Relaxed surfaces of AuAgSc2O4 (Pbcm)

Miller indices refer to the conventional cell with roughly a = 6.4 Å, b = 5.5 Å, c = 12.3 Å. A slab's termination, or an adsorbate's site, needn't be the most stable one. Unless it was free, the lattice is the bulk crystal's, which may come from another functional.

A (010) slab (8 Ag, 8 Au, 32 O and 16 Sc atoms), relaxed in r2SCAN+rVV10:
64
Lattice="6.3971 0 0 0 12.3015 0 0 0 25.0796" pbc="T T F"
O 3.996 0.991 7.5
O 3.996 5.159 7.5
O 0.81 1.057 7.563
Au 0.819 3.075 7.597
Ag 3.987 3.075 7.56
O 0.81 5.094 7.563
Sc 2.425 0.192 8.41
Sc 5.576 0.236 8.412
Sc 5.576 5.914 8.412
Sc 2.425 5.959 8.41
O 0.784 7.196 9.241
O 0.784 11.256 9.241
O 4.022 7.142 9.269
Au 0.792 9.226 9.333
O 4.022 11.311 9.269
Ag 4.029 9.226 9.468
O 2.392 0.972 10.265
O 5.599 1.039 10.293
Ag 2.375 3.075 10.281
Au 5.584 3.075 10.296
O 5.599 5.111 10.293
O 2.392 5.179 10.265
Sc 0.817 6.249 11.142
Sc 3.978 6.248 11.148
Sc 0.817 12.203 11.142
Sc 3.978 12.204 11.148
O 2.386 7.15 12.116
O 5.606 7.199 12.115
Ag 2.377 9.226 12.14
Au 5.591 9.226 12.119
O 2.386 11.302 12.116
O 5.606 11.253 12.115
Ag 4.02 3.075 12.939
O 0.792 1.049 12.965
O 4.011 0.999 12.963
Au 0.806 3.075 12.961
O 0.792 5.102 12.965
O 4.011 5.151 12.963
Sc 2.419 0.097 13.931
Sc 5.58 0.098 13.938
Sc 2.419 6.054 13.931
Sc 5.58 6.053 13.938
O 4.005 7.123 14.814
O 0.798 7.19 14.786
Au 0.813 9.226 14.784
Ag 4.022 9.226 14.799
O 0.798 11.262 14.786
O 4.005 11.33 14.814
Ag 2.368 3.075 15.612
Au 5.605 3.075 15.746
O 2.375 0.991 15.811
O 5.613 1.045 15.839
O 5.613 5.106 15.839
O 2.375 5.16 15.811
Sc 3.972 6.342 16.67
Sc 0.821 6.387 16.668
Sc 0.821 12.065 16.668
Sc 3.972 12.11 16.67
O 5.587 7.208 17.517
Ag 2.41 9.226 17.52
Au 5.578 9.226 17.482
O 5.587 11.244 17.517
O 2.401 7.142 17.579
O 2.401 11.31 17.579

A (110) slab (12 Ag, 12 Au, 48 O and 24 Sc atoms), relaxed in r2SCAN+rVV10:
96
Lattice="8.4662 0 0 0 12.3015 0 0 0 27.1365" pbc="T T F"
O 6.451 7.209 7.492
O 6.451 11.244 7.492
Au 6.436 9.226 7.567
Sc 8.127 6.179 8.004
Sc 8.127 12.273 8.004
O 1.323 1.024 8.139
O 1.323 5.126 8.139
Ag 1.372 3.075 8.303
O 3.359 7.225 8.622
O 3.359 11.227 8.622
Au 3.384 9.226 8.66
Sc 5.172 6.462 8.894
Sc 5.172 11.99 8.894
O 6.89 0.977 9.189
O 6.89 5.173 9.189
Ag 6.939 3.075 9.466
O 0.306 7.128 9.602
O 0.306 11.324 9.602
Sc 2.151 0.093 9.747
Sc 2.151 6.058 9.747
Ag 0.358 9.226 9.73
O 4.002 1.046 10.169
Au 4.002 3.075 10.223
O 4.002 5.105 10.169
O 5.777 7.16 10.663
Ag 5.772 9.226 10.712
O 5.777 11.293 10.663
Sc 7.56 0.051 10.998
Sc 7.56 6.1 10.998
O 0.925 1.053 11.31
Au 0.912 3.075 11.325
O 0.925 5.097 11.31
O 2.731 7.176 11.614
O 2.731 11.276 11.614
Au 2.739 9.226 11.65
Sc 4.53 0.03 12.002
Sc 4.53 6.121 12.002
O 6.354 1.003 12.372
Ag 6.354 3.075 12.444
O 6.354 5.148 12.372
O 8.165 7.188 12.705
Au 8.158 9.226 12.703
O 8.165 11.264 12.705
Sc 1.545 6.171 13.018
Sc 1.545 12.281 13.018
O 3.326 0.99 13.39
Ag 3.313 3.075 13.386
O 3.326 5.161 13.39
O 5.14 7.141 13.747
O 5.14 11.311 13.747
Ag 5.153 9.226 13.75
Sc 6.922 0.021 14.118
Sc 6.922 6.13 14.118
O 0.301 1.037 14.431
Au 0.308 3.075 14.433
O 0.301 5.113 14.431
Ag 2.112 9.226 14.692
O 2.112 7.153 14.765
O 2.112 11.299 14.765
Sc 3.936 6.181 15.134
Sc 3.936 12.271 15.134
O 5.735 1.025 15.522
Au 5.727 3.075 15.486
O 5.735 5.125 15.522
O 7.541 7.204 15.826
Au 7.554 9.226 15.811
O 7.541 11.248 15.826
Sc 0.906 6.202 16.139
Sc 0.906 12.25 16.139
Ag 2.694 3.075 16.424
O 2.689 1.009 16.474
O 2.689 5.142 16.474
Au 4.464 9.226 16.914
O 4.464 7.197 16.967
O 4.464 11.256 16.967
Ag 8.108 3.075 17.407
Sc 6.316 6.244 17.389
Sc 6.316 12.208 17.389
O 8.16 0.977 17.534
O 8.16 5.174 17.534
Ag 1.528 9.226 17.67
O 1.576 7.128 17.948
O 1.576 11.324 17.948
Sc 3.294 0.312 18.242
Sc 3.294 5.839 18.242
O 5.108 1.075 18.514
Au 5.082 3.075 18.477
O 5.108 5.076 18.514
Ag 7.094 9.226 18.834
O 7.143 7.175 18.998
O 7.143 11.277 18.998
Sc 0.339 0.028 19.132
Sc 0.339 6.123 19.132
O 2.015 1.058 19.645
Au 2.03 3.075 19.569
O 2.015 5.093 19.645

A (100) slab (8 Ag, 8 Au, 32 O and 16 Sc atoms), relaxed in r2SCAN+rVV10:
64
Lattice="5.5456 0 0 0 12.3015 0 0 0 26.1071" pbc="T T F"
O 2.455 1.067 7.519
O 2.455 5.084 7.519
O 0.318 7.218 7.519
O 0.318 11.234 7.519
Sc 4.159 0 7.627
Au 2.44 3.075 7.592
Sc 4.159 6.151 7.627
Au 0.332 9.226 7.592
Sc 1.386 0 8.955
O 5.085 1.002 9.049
O 5.085 5.149 9.049
Sc 1.386 6.151 8.955
O 3.233 7.152 9.049
O 3.233 11.3 9.049
Ag 5.082 3.075 9.179
Ag 3.236 9.226 9.179
O 2.319 0.982 10.65
O 2.319 5.169 10.65
O 0.454 7.133 10.65
O 0.454 11.319 10.65
Sc 4.159 0 10.681
Ag 2.313 3.075 10.686
Sc 4.159 6.151 10.681
Ag 0.459 9.226 10.686
Sc 1.386 0 12.194
Sc 1.386 6.151 12.194
O 5.077 1.044 12.271
Au 5.077 3.075 12.264
O 5.077 5.107 12.271
O 3.242 7.195 12.271
Au 3.241 9.226 12.264
O 3.242 11.258 12.271
O 2.304 1.044 13.836
Au 2.304 3.075 13.843
O 2.304 5.107 13.836
O 0.469 7.195 13.836
Au 0.468 9.226 13.843
O 0.469 11.258 13.836
Sc 4.159 0 13.913
Sc 4.159 6.151 13.913
Sc 1.386 0 15.426
Ag 5.086 3.075 15.421
Sc 1.386 6.151 15.426
Ag 3.232 9.226 15.421
O 5.092 0.982 15.457
O 5.092 5.169 15.457
O 3.227 7.133 15.457
O 3.227 11.319 15.457
Ag 2.31 3.075 16.928
Ag 0.463 9.226 16.928
O 2.312 1.002 17.058
O 2.312 5.149 17.058
O 0.46 7.152 17.058
O 0.46 11.3 17.058
Sc 4.159 0 17.152
Sc 4.159 6.151 17.152
Sc 1.386 0 18.48
Au 5.213 3.075 18.515
Sc 1.386 6.151 18.48
Au 3.105 9.226 18.515
O 5.228 1.067 18.589
O 5.228 5.084 18.589
O 3.091 7.218 18.589
O 3.091 11.234 18.589
